Relaxed surfaces of Bi2Y2Ni (R3m)

Miller indices refer to the conventional cell with roughly a = 4.4 Å, c = 43.5 Å. A slab's termination, or an adsorbate's site, needn't be the most stable one. Unless it was free, the lattice is the bulk crystal's, which may come from another functional.

A (01-18) slab (16 Bi, 8 Ni and 16 Y atoms), relaxed in r2SCAN+rVV10 with the first 18 atoms held:
40
Lattice="4.5162 0 0 0 17.9529 0 0 0 28.062" pbc="T T F"
Y 2.258 2.132 12.428
Bi 0 4.334 12.398
Y 2.258 6.513 12.352
Bi 0 8.831 12.404
Y 2.258 11.104 12.425
Bi 0 13.387 12.453
Y 2.258 15.685 12.492
Bi 0 17.874 12.452
Ni 0 6.602 14.017
Ni 0 11.13 14.045
Y 0 4.241 15.535
Bi 2.258 2.062 15.582
Bi 2.258 6.559 15.588
Y 0 8.832 15.609
Bi 2.258 11.115 15.636
Bi 2.258 15.602 15.636
Y 0 17.813 15.612
Y 0 13.413 15.675
Ni 0 11.137 8.032
Bi 2.258 2.143 9.144
Bi 2.258 6.572 9.095
Y 0 8.737 9.21
Bi 2.258 11.126 9.176
Bi 2.258 15.678 9.217
Y 0 13.509 9.27
Y 0 4.352 9.371
Y 0 17.9 9.444
Ni 2.258 8.848 10.838
Ni 2.258 13.402 10.89
Ni 2.258 4.292 17.18
Ni 2.258 8.901 17.22
Y 2.258 1.915 18.66
Y 2.258 6.567 18.706
Y 2.258 11.238 18.724
Y 2.258 15.567 18.663
Bi 0 4.185 18.865
Bi 0 8.957 18.923
Bi 0 13.39 18.913
Bi 0 17.725 18.873
Ni 0 6.558 19.924

A (01-18) slab (16 Bi, 8 Ni and 16 Y atoms), relaxed in r2SCAN+rVV10 with the first 20 atoms held:
40
Lattice="4.5162 0 0 0 17.9529 0 0 0 26.5085" pbc="T T F"
Ni 2.258 8.874 10.833
Ni 2.258 13.402 10.862
Y 2.258 2.132 12.428
Bi 0 4.334 12.398
Y 2.258 6.513 12.352
Bi 0 8.831 12.404
Y 2.258 11.104 12.425
Bi 0 13.387 12.453
Y 2.258 15.685 12.492
Bi 0 17.874 12.452
Ni 0 6.602 14.017
Ni 0 11.13 14.045
Y 0 4.241 15.535
Bi 2.258 2.062 15.582
Bi 2.258 6.559 15.588
Y 0 8.832 15.609
Bi 2.258 11.115 15.636
Bi 2.258 15.602 15.636
Y 0 17.813 15.612
Y 0 13.413 15.675
Ni 0 11.075 7.989
Ni 0 15.778 8.065
Bi 2.258 2.232 9.125
Bi 2.258 6.591 9.096
Y 0 8.731 9.214
Bi 2.258 11.081 9.153
Bi 2.258 15.686 9.191
Y 0 13.39 9.269
Y 0 0.094 9.427
Y 0 4.405 9.371
Ni 2.258 4.36 17.187
Ni 2.258 8.828 17.217
Y 2.258 1.955 18.65
Y 2.258 11.199 18.713
Y 2.258 15.568 18.666
Bi 0 4.263 18.826
Y 2.258 6.566 18.759
Bi 0 8.88 18.881
Bi 0 13.373 18.914
Bi 0 17.743 18.873

A (01-15) slab (12 Bi, 6 Ni and 12 Y atoms), relaxed in r2SCAN+rVV10 with the first 13 atoms held:
30
Lattice="4.5162 0 0 2.2581 16.0007 0 0 0 26.7567" pbc="T T F"
Y 4.516 7.307 11.222
Bi 2.258 5.182 11.701
Ni 2.258 12.169 11.963
Y 4.516 3.029 12.169
Bi 2.258 0.868 12.632
Ni 2.258 7.726 12.836
Y 2.258 14.731 13.106
Bi 4.516 12.471 13.525
Y 2.258 10.228 13.952
Bi 4.516 7.996 14.384
Y 2.258 5.714 14.794
Bi 4.516 3.588 15.273
Ni 4.516 10.576 15.535
Y 2.258 8.903 7.858
Bi 4.516 6.756 8.008
Y 2.258 4.604 8.731
Bi 4.516 2.392 8.946
Ni 4.516 9.321 9.308
Y 2.258 0.28 9.677
Bi 2.258 14.072 9.91
Y 4.516 11.893 10.259
Bi 2.258 9.634 10.866
Y 2.258 1.438 15.614
Bi 2.258 15.352 16.285
Ni 4.516 6.128 16.423
Y 4.516 13.191 16.523
Bi 2.258 10.98 17.172
Y 4.516 8.622 17.463
Bi 2.258 6.35 17.933
Ni 2.258 8.83 18.704

A (0 1 -1 11) slab (32 Bi, 16 Ni and 32 Y atoms), relaxed in r2SCAN+rVV10 with the first 30 atoms held:
80
Lattice="9.0324 0 0 2.2581 20.4741 0 0 0 26.4657" pbc="T T F"
Ni 2.258 16.982 11.268
Ni 6.774 16.982 11.268
Bi 4.516 7.785 11.376
Bi 9.032 7.785 11.376
Y 2.258 9.945 11.668
Y 6.774 9.945 11.668
Bi 4.516 12.226 12.081
Bi 9.032 12.226 12.081
Y 2.258 14.469 12.455
Y 6.774 14.469 12.455
Bi 4.516 16.719 12.837
Bi 9.032 16.719 12.837
Y 2.258 18.984 13.233
Y 6.774 18.984 13.233
Ni 4.516 9.774 13.327
Ni 9.032 9.774 13.327
Bi 2.258 0.678 13.534
Bi 6.774 0.678 13.534
Y 4.516 2.866 13.854
Y 9.032 2.866 13.854
Ni 4.516 14.242 14.059
Ni 9.032 14.242 14.059
Bi 2.258 5.046 14.167
Bi 6.774 5.046 14.167
Y 4.516 7.205 14.46
Y 9.032 7.205 14.46
Bi 2.258 9.487 14.872
Bi 6.774 9.487 14.872
Y 4.516 11.729 15.246
Y 9.032 11.729 15.246
Bi 2.332 6.264 7.815
Bi 6.7 6.262 7.818
Y 9.033 4.541 7.853
Ni 4.518 15.144 8.07
Ni 9.031 15.146 8.068
Y 4.517 8.367 8.396
Y 9.031 8.382 8.405
Bi 2.256 10.563 8.466
Bi 6.776 10.564 8.46
Y 4.517 12.631 8.92
Y 9.031 12.64 8.921
Ni 4.505 19.747 8.852
Ni 9.044 19.747 8.852
Bi 2.259 14.95 9.219
Bi 6.774 14.956 9.226
Y 4.506 17.204 9.696
Y 9.042 17.205 9.696
Bi 6.774 19.45 9.929
Bi 2.258 19.501 9.97
Ni 2.258 12.491 10.544
Ni 6.775 12.495 10.545
Y 2.333 1.234 10.578
Y 6.699 1.235 10.578
Bi 9.033 3.362 10.647
Bi 4.516 3.404 10.652
Y 2.296 5.591 10.984
Y 6.736 5.59 10.986
Bi 2.258 13.991 15.748
Bi 6.774 14.018 15.651
Y 4.445 16.344 15.892
Y 9.104 16.344 15.892
Ni 2.256 7.049 16.102
Ni 6.776 7.041 16.102
Bi 6.774 18.392 16.419
Bi 2.258 18.469 16.438
Y 2.276 0.181 16.523
Y 6.757 0.18 16.523
Ni 2.259 11.393 16.788
Ni 6.773 11.413 16.803
Bi 9.033 2.273 17.042
Bi 4.516 2.278 17.08
Y 2.254 4.468 17.182
Y 6.779 4.462 17.18
Bi 4.518 6.701 17.707
Bi 9.031 6.704 17.719
Y 2.26 8.999 18.002
Y 6.773 8.968 18.02
Bi 4.459 11.262 18.468
Bi 9.091 11.26 18.466
Y 6.776 13.133 18.613

A (01-12) slab (12 Bi, 6 Ni and 12 Y atoms), relaxed in r2SCAN+rVV10 with the first 14 atoms held:
30
Lattice="4.5162 0 0 0 14.8435 0 0 0 27.8441" pbc="T T F"
Y 0 4.128 11.543
Y 2.258 11.312 11.5
Bi 2.258 2.035 12.493
Bi 0 9.364 12.477
Ni 0 12.107 12.966
Y 2.258 7.388 13.449
Y 0 14.804 13.448
Bi 0 5.401 14.418
Bi 2.258 12.742 14.404
Ni 2.258 0.679 14.9
Y 2.258 3.441 15.393
Y 0 10.625 15.351
Bi 0 1.348 16.344
Bi 2.258 8.677 16.327
Y 0 12.101 7.858
Bi 2.258 10.061 8.495
Ni 2.258 12.879 9.171
Y 2.258 0.716 9.581
Y 0 8.127 9.715
Bi 2.258 6.045 10.415
Bi 0 13.488 10.617
Ni 0 1.352 11.056
Ni 2.258 11.423 16.869
Y 0 6.679 17.175
Y 2.258 14.107 17.294
Bi 0 12.113 18.184
Bi 2.258 4.833 18.319
Ni 0 0.009 18.736
Y 0 2.826 19.11
Bi 2.258 0.775 20.025
